Relaxed surfaces of MgTe4Li6 (P63mc)

Miller indices refer to the conventional cell with roughly a = 9.2 Å, c = 7.1 Å. A slab's termination, or an adsorbate's site, needn't be the most stable one. Unless it was free, the lattice is the bulk crystal's, which may come from another functional.

A (10-10) slab (24 Li, 4 Mg and 16 Te atoms), relaxed in r2SCAN:
44
Lattice="7.283 0 0 0 9.3037 0 0 0 29.0988" pbc="T T F"
Li 6.78 4.652 7.356
Li 3.642 2.242 7.98
Te 0.923 2.379 7.957
Te 0.923 6.924 7.957
Li 3.642 7.062 7.98
Li 0.074 0 9.042
Te 4.608 4.652 9.082
Te 4.493 0 9.25
Mg 1.842 4.652 9.181
Li 6.554 2.932 10.219
Li 6.554 6.372 10.219
Li 2.655 1.755 10.877
Li 2.655 7.549 10.877
Mg 5.353 0 11.839
Te 0.963 4.652 11.801
Te 0.814 0 11.969
Li 3.792 4.652 11.996
Te 4.511 2.253 13.123
Te 4.511 7.051 13.123
Li 0.065 2.512 13.337
Li 0.065 6.792 13.337
Li 2.832 0 13.94
Li 6.473 0 15.159
Li 3.706 2.512 15.762
Li 3.706 6.792 15.762
Te 0.87 2.253 15.976
Te 0.87 7.051 15.976
Te 4.456 0 17.13
Li 0.15 4.652 17.103
Mg 1.711 0 17.26
Te 4.605 4.652 17.297
Li 6.297 1.755 18.222
Li 6.297 7.549 18.222
Li 2.912 2.932 18.88
Li 2.912 6.372 18.88
Te 0.852 0 19.849
Mg 5.483 4.652 19.918
Te 0.967 4.652 20.016
Li 3.716 0 20.057
Li 0.001 2.242 21.119
Te 4.564 2.379 21.142
Te 4.564 6.924 21.142
Li 0.001 7.062 21.119
Li 3.139 4.652 21.743

A (11-20) slab (36 Li, 6 Mg and 24 Te atoms), relaxed in r2SCAN:
66
Lattice="7.283 0 0 0 16.1145 0 0 0 28.5786" pbc="T T F"
Te 4.531 6.695 7.385
Li 7.268 6.874 7.389
Li 3.627 9.241 7.389
Te 0.89 9.42 7.385
Li 3.089 4.437 8.014
Li 6.731 11.678 8.014
Te 4.53 2.761 9.64
Te 0.937 5.283 9.562
Mg 5.456 5.349 9.593
Mg 1.814 10.765 9.593
Te 4.578 10.832 9.562
Te 0.888 13.354 9.64
Li 2.839 7.33 9.661
Li 6.48 8.784 9.661
Li 7.249 2.625 9.8
Li 3.607 13.49 9.8
Li 2.921 4.351 11.374
Li 6.562 11.763 11.374
Li 3.689 1.27 11.798
Li 0.048 14.845 11.798
Te 4.612 6.665 11.871
Te 0.97 9.449 11.871
Te 0.835 1.385 12.061
Li 0.16 6.804 12.092
Li 3.802 9.31 12.092
Te 4.476 14.73 12.061
Li 6.343 3.756 12.564
Li 2.702 12.358 12.564
Li 6.385 0.667 14.289
Mg 1.703 2.705 14.289
Te 4.448 2.697 14.289
Te 0.876 5.299 14.289
Li 3.721 5.593 14.289
Li 0.079 10.521 14.289
Te 4.518 10.815 14.289
Te 0.806 13.417 14.289
Mg 5.344 13.409 14.289
Li 2.743 15.448 14.289
Li 6.343 3.756 16.015
Li 2.702 12.358 16.015
Te 0.835 1.385 16.518
Li 0.16 6.804 16.486
Li 3.802 9.31 16.486
Te 4.476 14.73 16.518
Te 4.612 6.665 16.708
Te 0.97 9.449 16.708
Li 3.689 1.27 16.781
Li 0.048 14.845 16.781
Li 2.921 4.351 17.205
Li 6.562 11.763 17.205
Li 7.249 2.625 18.778
Li 3.607 13.49 18.778
Te 4.53 2.761 18.939
Li 2.839 7.33 18.917
Li 6.48 8.784 18.917
Te 0.888 13.354 18.939
Te 0.937 5.283 19.017
Mg 5.456 5.349 18.986
Mg 1.814 10.765 18.986
Te 4.578 10.832 19.017
Li 3.089 4.437 20.565
Li 6.731 11.678 20.565
Te 4.531 6.695 21.194
Li 7.268 6.874 21.189
Li 3.627 9.241 21.189
Te 0.89 9.42 21.194

A (0001) slab (48 Li, 8 Mg and 32 Te atoms), relaxed in r2SCAN with the first 38 atoms held:
88
Lattice="9.3037 0 0 0 16.1145 0 0 0 28.886" pbc="T T F"
Li 2.174 1.255 11.727
Li 7.129 1.255 11.727
Li 4.652 5.546 11.727
Li 2.477 9.313 11.727
Li 6.826 9.313 11.727
Li 0 13.604 11.727
Te 4.652 2.686 12.499
Te 0 2.782 12.525
Te 2.243 6.666 12.525
Te 7.061 6.666 12.525
Te 0 10.743 12.499
Te 4.652 10.839 12.525
Te 2.409 14.723 12.525
Te 6.894 14.723 12.525
Mg 0 5.371 13.391
Mg 4.652 13.429 13.391
Li 4.652 0.668 14.443
Li 2.904 3.695 14.443
Li 6.399 3.695 14.443
Li 0 8.725 14.443
Li 1.748 11.752 14.443
Li 7.556 11.752 14.443
Li 0 2.511 15.369
Li 2.477 6.802 15.369
Li 6.826 6.802 15.369
Li 4.652 10.568 15.369
Li 2.174 14.859 15.369
Li 7.129 14.859 15.369
Te 0 5.371 16.14
Te 4.652 13.429 16.14
Te 2.409 1.391 16.167
Te 6.894 1.391 16.167
Te 4.652 5.275 16.167
Te 2.243 9.448 16.167
Te 7.061 9.448 16.167
Te 0 13.332 16.167
Mg 4.652 2.686 17.033
Mg 0 10.743 17.033
Li 4.673 0.042 7.879
Li 2.405 4.175 7.901
Li 0.092 8.154 7.912
Li 4.709 10.766 8.458
Te 2.394 1.5 8.801
Te 4.644 13.578 8.839
Te 6.87 1.345 8.914
Li 9.202 2.61 8.854
Te 4.603 5.358 8.924
Te 0.099 5.453 8.866
Te 7.106 9.385 8.914
Te 2.3 9.456 8.937
Te 0.02 13.428 8.996
Li 6.851 6.752 9.242
Li 7.122 14.809 9.305
Li 2.181 14.876 9.295
Li 2.514 6.878 9.614
Mg 0.022 10.842 9.623
Mg 4.698 2.756 9.704
Li 2.864 12.347 10.67
Li 6.394 12.39 10.756
Li 1.751 4.331 10.939
Li 7.618 4.351 10.86
Li 9.257 7.588 10.979
Li 4.695 15.37 10.972
Li 3.231 11.618 17.658
Li 6.881 12.944 17.686
Li 7.524 4.297 17.941
Li 9.219 7.297 18.208
Li 1.71 3.974 18.325
Li 3.317 0.213 18.433
Li 6.87 1.045 19.044
Li 4.483 5.367 19.003
Li 6.681 9.19 19.019
Li 0.131 13.517 19.018
Li 2.34 9.143 19.215
Te 4.375 2.515 19.794
Te 2.163 6.522 19.756
Te 9.251 10.617 19.811
Te 6.905 6.461 19.851
Mg 4.588 13.627 19.874
Te 4.511 10.868 20.004
Te 7.077 14.547 19.962
Te 8.974 2.717 20.057
Te 2.189 14.722 20.342
Mg 9.258 5.359 20.593
Li 7.062 11.936 20.731
Li 1.957 1.366 20.76
Li 6.529 3.821 20.782
Li 2.084 11.983 20.868

A (21-30) slab (48 Li, 8 Mg and 32 Te atoms), relaxed in r2SCAN:
88
Lattice="7.283 0 0 0 24.6153 0 0 0 28.7962" pbc="T T F"
Li 3.629 17.41 7.405
Te 0.891 17.583 7.372
Li 6.735 19.921 7.57
Te 4.535 14.91 7.886
Li 7.273 15.086 7.868
Li 3.089 12.823 8.946
Te 0.89 21.867 8.866
Li 3.603 22.017 8.957
Te 4.578 19.382 9.235
Mg 1.814 19.315 9.289
Li 6.478 17.393 9.735
Li 2.84 15.971 10
Te 0.94 13.94 10.312
Mg 5.46 14.019 10.311
Li 3.611 1.632 10.421
Te 0.896 1.781 10.46
Li 6.762 4.135 10.611
Li 0.037 23.783 10.662
Te 4.536 11.489 10.857
Li 6.557 20.637 10.86
Te 4.459 23.708 10.898
Li 7.255 11.37 11.05
Te 0.966 18.464 11.775
Li 2.65 21.478 11.849
Te 0.908 6.094 11.913
Li 3.636 6.242 11.996
Li 3.795 18.39 12.003
Te 4.578 3.565 12.229
Li 2.939 13.38 12.276
Te 4.614 15.755 12.289
Mg 1.815 3.546 12.354
Li 0.162 15.916 12.498
Li 6.514 1.567 12.761
Li 2.614 0.223 12.982
Li 3.683 10.431 13.242
Mg 5.315 22.855 13.349
Te 0.776 22.81 13.397
Te 0.83 10.586 13.514
Li 6.336 13.028 13.52
Li 6.472 4.835 13.846
Li 0.128 7.937 13.777
Te 4.501 20.304 13.848
Li 0.057 19.977 13.936
Te 4.57 7.882 13.974
Te 0.929 2.668 14.822
Te 0.859 14.86 14.949
Li 3.699 15.187 14.86
Li 3.769 2.612 15.019
Li 2.831 5.715 14.95
Li 2.694 22.136 15.276
Te 4.471 24.578 15.282
Mg 1.674 12.309 15.447
Te 4.418 12.354 15.4
Li 0.041 0.119 15.554
Li 6.256 10.327 15.815
Li 2.873 8.982 16.035
Li 3.804 19.249 16.298
Mg 5.456 7.003 16.442
Te 0.973 19.41 16.507
Li 6.581 21.785 16.52
Te 0.936 6.984 16.567
Li 7.277 4.307 16.8
Li 0.154 16.775 16.793
Te 4.55 4.455 16.883
Li 6.292 13.687 16.947
Te 4.607 16.701 17.021
Li 3.613 23.795 17.746
Te 0.817 11.456 17.898
Li 2.915 14.527 17.936
Te 0.894 23.675 17.94
Li 3.679 11.382 18.134
Li 3.12 6.415 18.185
Te 4.537 8.768 18.336
Li 7.253 8.917 18.375
Mg 1.818 21.146 18.485
Te 4.582 21.225 18.484
Li 6.482 19.194 18.797
Li 2.836 17.772 19.061
Mg 5.455 15.849 19.507
Te 0.937 15.782 19.561
Li 7.245 13.148 19.84
Te 4.531 13.297 19.93
Li 6.73 22.341 19.85
Li 3.631 20.079 20.928
Te 0.893 20.255 20.911
Li 3.094 15.244 21.227
Te 4.532 17.582 21.424
Li 7.271 17.754 21.391
